Relaxed structures: Al0.9375Ga0.0625Sb/GaSb on GaSb(110)

Each layer is strained to the substrate's lattice, and an alloy is one quasirandom cell.

A superlattice of the two layers (Al30Ga34Sb64), relaxed in r2SCAN:
128
Lattice="8.6394 0 0 0 12.218 0 0 0 34.8016" pbc="T T T"
Al 0 0.002 1.099
Al 4.32 0.002 1.099
Sb 2.16 4.57 1.098
Sb 6.48 4.569 1.097
Al -0.001 6.111 1.098
Al 4.32 6.111 1.098
Sb 2.16 10.679 1.098
Sb 6.48 10.678 1.1
Sb 4.321 1.513 3.292
Sb 8.638 1.513 3.292
Al 2.16 3.056 3.29
Al 6.48 3.056 3.288
Sb 0 7.624 3.29
Sb 4.32 7.624 3.29
Al 2.16 9.165 3.288
Al 6.48 9.165 3.293
Al 4.321 0 5.483
Al 8.638 0 5.483
Sb 2.16 4.576 5.48
Sb 6.48 4.572 5.477
Al 4.323 6.115 5.481
Al 8.637 6.115 5.481
Sb 2.16 10.681 5.477
Sb 6.48 10.675 5.488
Sb 0 1.519 7.668
Sb 4.319 1.519 7.668
Al 2.16 3.06 7.667
Al 6.48 3.058 7.667
Sb 4.326 7.634 7.668
Sb 8.633 7.634 7.668
Al 2.16 9.17 7.667
Ga 6.48 9.166 7.668
Sb 6.48 10.676 9.849
Al 4.321 0.001 9.853
Al 8.638 0.001 9.853
Sb 2.16 4.576 9.854
Sb 6.48 4.572 9.856
Al 4.323 6.116 9.855
Al 8.637 6.116 9.855
Sb 2.16 10.682 9.856
Sb 4.321 1.514 12.046
Sb 8.638 1.514 12.046
Al 2.16 3.057 12.044
Al 6.48 3.057 12.044
Sb 0 7.626 12.046
Sb 4.32 7.626 12.046
Al 2.16 9.166 12.044
Al 6.48 9.165 12.044
Al 4.321 -0.001 14.238
Al 8.638 -0.001 14.238
Sb 2.16 4.574 14.235
Sb 6.48 4.57 14.233
Al 4.323 6.114 14.237
Al 8.636 6.114 14.237
Sb 2.16 10.68 14.232
Sb 6.48 10.673 14.24
Sb 0 1.516 16.425
Sb 4.32 1.516 16.425
Al 2.16 3.057 16.423
Al 6.48 3.056 16.424
Sb 4.326 7.632 16.425
Sb 8.633 7.632 16.425
Al 2.16 9.169 16.424
Ga 6.48 9.165 16.425
Ga 4.321 0 18.598
Ga 8.638 0 18.598
Sb 2.16 4.591 18.598
Sb 6.48 4.588 18.6
Ga 4.322 6.116 18.599
Ga 8.637 6.116 18.599
Sb 2.16 10.696 18.601
Sb 6.48 10.69 18.59
Sb 4.321 1.531 20.756
Sb 8.639 1.531 20.756
Ga 2.16 3.059 20.758
Ga 6.48 3.059 20.76
Sb 0 7.641 20.758
Sb 4.32 7.641 20.758
Ga 2.16 9.168 20.761
Ga 6.48 9.167 20.755
Ga 0 0.003 22.918
Ga 4.32 0.003 22.918
Sb 2.16 4.584 22.92
Sb 6.48 4.584 22.921
Ga 0 6.112 22.918
Ga 4.32 6.112 22.918
Sb 2.16 10.693 22.921
Sb 6.48 10.693 22.917
Sb 0 1.528 25.081
Sb 4.32 1.528 25.081
Ga 2.16 3.057 25.081
Ga 6.48 3.057 25.081
Sb 0 7.637 25.081
Sb 4.32 7.637 25.081
Ga 2.16 9.166 25.081
Ga 6.48 9.166 25.08
Ga 0 0.002 27.243
Ga 4.32 0.002 27.243
Sb 2.16 4.583 27.242
Sb 6.48 4.583 27.243
Ga 0 6.111 27.243
Ga 4.32 6.111 27.243
Sb 2.16 10.692 27.243
Sb 6.48 10.692 27.242
Sb 0 1.53 29.404
Sb 4.32 1.53 29.404
Ga 2.16 3.058 29.405
Ga 6.48 3.058 29.405
Sb 0 7.639 29.404
Sb 4.32 7.639 29.404
Ga 2.16 9.167 29.405
Ga 6.48 9.167 29.405
Ga 0 0.005 31.565
Ga 4.32 0.005 31.565
Sb 2.16 4.587 31.565
Sb 6.48 4.587 31.565
Ga 0 6.114 31.564
Ga 4.32 6.114 31.564
Sb 2.16 10.697 31.565
Sb 6.48 10.697 31.566
Sb 0 1.534 33.724
Sb 4.32 1.534 33.724
Ga 2.16 3.059 33.723
Ga 6.48 3.059 33.722
Sb 0 7.642 33.724
Sb 4.32 7.642 33.724
Ga 2.16 9.168 33.722
Ga 6.48 9.169 33.724
